Relaxed structures from a DFT study of gaseous MgCpBr; name: bromo(cyclopentadienyl)magnesium

They can include metastable forms and fragments. An ion may have rearranged or come apart. Learned potentials proposed many of the starting structures.

The neutral form of MgCpBr (1 Br, 5 C, 5 H and 1 Mg atoms, singlet), relaxed in ωB97X-D3(BJ):
12
pbc="F F F"
Mg 0.882 0.415 1.052
C 0.633 -0.318 -1.102
C -0.104 0.886 -0.96
C -1.132 0.661 -0.009
C -1.031 -0.682 0.436
C 0.06 -1.287 -0.239
H 1.472 -0.475 -1.766
H 0.075 1.807 -1.496
H -1.875 1.38 0.306
H -1.684 -1.166 1.15
H 0.385 -2.313 -0.131
Br 2.321 1.091 2.76

The cation of MgCpBr (1 Br, 5 C, 5 H and 1 Mg atoms, charge +1, doublet), relaxed in ωB97X-D3(BJ):
12
pbc="F F F"
Mg 0.979 0.479 1.164
C 0.645 -0.283 -1.122
C -0.075 0.871 -0.993
C -1.163 0.622 -0.011
C -1.039 -0.683 0.465
C 0.024 -1.291 -0.25
H 1.478 -0.463 -1.787
H 0.072 1.798 -1.532
H -1.931 1.336 0.257
H -1.695 -1.175 1.169
H 0.321 -2.331 -0.19
Br 2.383 1.12 2.831

The anion of MgCpBr (1 Br, 5 C, 5 H and 1 Mg atoms, charge -1, doublet), relaxed in ωB97X-D3(BJ):
12
pbc="F F F"
Mg 1.304 0.152 -1.041
C 0.566 -0.227 1.355
C 0.027 -1.261 0.561
C -0.861 -0.677 -0.375
C -0.864 0.718 -0.16
C 0.026 0.998 0.903
H 1.308 -0.345 2.133
H 0.259 -2.314 0.645
H -1.418 -1.2 -1.141
H -1.416 1.445 -0.74
H 0.253 1.978 1.301
Br 0.817 0.733 -3.441
